Relaxed surfaces of ScZr2N3 (Immm)

Miller indices refer to the conventional cell with roughly a = 3.2 Å, b = 4.6 Å, c = 9.8 Å. A slab's termination, or an adsorbate's site, needn't be the most stable one. Unless it was free, the lattice is the bulk crystal's, which may come from another functional.

A (103) slab with Cl added as an adsorbate (ClN24Sc8Zr16), relaxed in RPBE with the first 24 atoms held:
49
Lattice="2.2925 6.8924 0 -9.1701 0 0 0 0 21.9217" pbc="T T F"
N -4.585 2.314 6.249
N 0 2.314 6.249
N -6.878 4.619 6.247
N -2.293 4.619 6.247
N -4.585 6.89 6.26
N 0 6.89 6.26
Zr -4.585 0.032 6.391
Zr 0 0.032 6.391
Sc -6.878 2.312 6.353
Sc -2.293 2.312 6.353
Zr -4.585 4.597 6.392
Zr 0 4.597 6.392
N -4.585 0.013 8.489
N 0 0.013 8.489
N -6.878 2.297 8.489
N -2.293 2.297 8.489
N -4.585 4.644 8.521
N 0 4.644 8.521
Sc -6.878 0.051 8.617
Sc -2.293 0.051 8.617
Zr -4.585 2.312 8.603
Zr 0 2.312 8.603
Zr -6.878 4.588 8.616
Zr -2.293 4.588 8.616
Zr -4.553 0.049 10.813
Zr -0.032 0.045 10.813
Zr -6.879 2.332 10.82
Zr -2.289 2.312 10.831
Sc -4.583 4.597 10.811
Sc -0.003 4.62 10.825
N -6.878 0.01 10.922
N -2.293 0.015 10.934
N -4.584 2.341 10.945
N 0.001 2.336 10.94
N -6.878 4.624 10.945
N -2.292 4.626 10.947
Zr -6.878 0.036 13.037
Zr -6.885 4.612 13.048
Zr -2.285 4.612 13.046
N -9.156 0.019 13.117
N -4.599 0.023 13.118
Sc -4.584 2.335 13.087
N -2.293 2.34 13.113
Sc 0 2.335 13.082
N 0.001 4.622 13.114
N -6.877 2.322 13.151
N -4.584 4.642 13.154
Zr -2.292 0.042 13.278
Cl -2.293 0.029 15.78

A (103) slab with Cl added as an adsorbate (ClN24Sc8Zr16), relaxed in RPBE with the first 24 atoms held:
49
Lattice="2.2925 6.8924 0 -9.1701 0 0 0 0 21.9217" pbc="T T F"
N -4.585 2.314 6.249
N 0 2.314 6.249
N -6.878 4.619 6.247
N -2.293 4.619 6.247
N -4.585 6.89 6.26
N 0 6.89 6.26
Zr -4.585 0.032 6.391
Zr 0 0.032 6.391
Sc -6.878 2.312 6.353
Sc -2.293 2.312 6.353
Zr -4.585 4.597 6.392
Zr 0 4.597 6.392
N -4.585 0.013 8.489
N 0 0.013 8.489
N -6.878 2.297 8.489
N -2.293 2.297 8.489
N -4.585 4.644 8.521
N 0 4.644 8.521
Sc -6.878 0.051 8.617
Sc -2.293 0.051 8.617
Zr -4.585 2.312 8.603
Zr 0 2.312 8.603
Zr -6.878 4.588 8.616
Zr -2.293 4.588 8.616
Zr -4.587 0.068 10.816
Zr 0.002 0.053 10.807
Zr -6.849 2.337 10.834
Zr -2.319 2.332 10.834
Sc -4.583 4.576 10.825
Sc -0.003 4.593 10.812
N -6.878 0.013 10.919
N -2.293 0.006 10.924
N -4.584 2.338 10.946
N 0.001 2.34 10.933
N -6.877 4.631 10.948
N -2.294 4.627 10.948
Zr -6.876 0.039 13.05
N -4.585 0.001 13.12
Zr -2.294 0.041 13.053
N -6.898 2.33 13.107
N -2.272 2.321 13.108
Sc 0.001 2.334 13.076
Zr -6.873 4.613 13.052
Zr -2.297 4.611 13.05
N -4.584 4.669 13.117
N 0 0.025 13.157
N 0 4.64 13.153
Sc -4.586 2.332 13.349
Cl -4.583 2.35 15.795

A (010) slab with Cl added as an adsorbate (ClN24Sc8Zr16), relaxed in RPBE with the first 24 atoms held:
49
Lattice="6.4876 0 0 0 9.7632 0 0 0 21.8776" pbc="T T F"
N 1.622 4.882 6.202
N 4.866 4.882 6.202
Sc 0 0 6.343
Sc 3.244 0 6.343
N 1.622 1.635 6.258
N 4.866 1.635 6.258
N 1.622 8.128 6.258
N 4.866 8.128 6.258
Zr 0 3.256 6.363
Zr 3.244 3.256 6.363
Zr 0 6.508 6.363
Zr 3.244 6.508 6.363
N 0 0 8.491
N 3.244 0 8.491
N 0 3.286 8.452
N 3.244 3.286 8.452
N 0 6.478 8.452
N 3.244 6.478 8.452
Zr 1.622 1.61 8.602
Zr 4.866 1.61 8.602
Sc 1.622 4.882 8.577
Sc 4.866 4.882 8.577
Zr 1.622 8.153 8.602
Zr 4.866 8.153 8.602
Sc 0.018 0.025 10.817
Sc 3.225 0.025 10.817
Zr 0.013 3.258 10.79
Zr 3.23 3.258 10.791
Zr 0 6.491 10.775
Zr 3.244 6.491 10.775
N 4.866 1.604 10.94
N 1.622 4.881 10.9
N 4.866 4.879 10.893
N 1.622 8.165 10.935
N 4.866 8.163 10.927
N 1.622 1.612 10.951
Zr 4.865 1.629 13.035
Sc 4.866 4.879 13.041
Zr 1.622 8.142 13.027
Zr 4.866 8.145 13.011
N 3.256 3.258 13.069
N 6.476 3.258 13.07
Sc 1.622 4.883 13.053
N 0.003 6.525 13.101
N 3.241 6.525 13.101
N 3.259 9.753 13.119
N 6.473 9.753 13.12
Zr 1.621 1.638 13.237
Cl 1.627 1.631 15.749

A (010) slab with Cl added as an adsorbate (ClN24Sc8Zr16), relaxed in RPBE with the first 24 atoms held:
49
Lattice="6.4876 0 0 0 9.7632 0 0 0 21.8776" pbc="T T F"
N 1.622 4.882 6.202
N 4.866 4.882 6.202
Sc 0 0 6.343
Sc 3.244 0 6.343
N 1.622 1.635 6.258
N 4.866 1.635 6.258
N 1.622 8.128 6.258
N 4.866 8.128 6.258
Zr 0 3.256 6.363
Zr 3.244 3.256 6.363
Zr 0 6.508 6.363
Zr 3.244 6.508 6.363
N 0 0 8.491
N 3.244 0 8.491
N 0 3.286 8.452
N 3.244 3.286 8.452
N 0 6.478 8.452
N 3.244 6.478 8.452
Zr 1.622 1.61 8.602
Zr 4.866 1.61 8.602
Sc 1.622 4.882 8.577
Sc 4.866 4.882 8.577
Zr 1.622 8.153 8.602
Zr 4.866 8.153 8.602
Sc 0.001 0 10.801
Sc 3.242 0 10.801
Zr 0.014 3.288 10.79
Zr 3.23 3.288 10.791
Zr 0.014 6.476 10.791
Zr 3.23 6.476 10.791
N 1.622 1.602 10.938
N 4.866 1.603 10.931
N 1.622 4.882 10.897
N 4.866 4.882 10.909
N 1.622 8.162 10.938
N 4.866 8.16 10.931
Zr 1.622 1.629 13.031
Zr 4.866 1.631 13.019
Zr 1.622 8.134 13.031
Zr 4.866 8.133 13.019
N 3.259 3.221 13.073
N 6.473 3.222 13.074
Sc 4.866 4.882 13.068
N 3.259 6.542 13.074
N 6.473 6.542 13.074
N 0.002 0 13.157
N 3.241 0 13.157
Sc 1.621 4.882 13.313
Cl 1.623 4.879 15.754
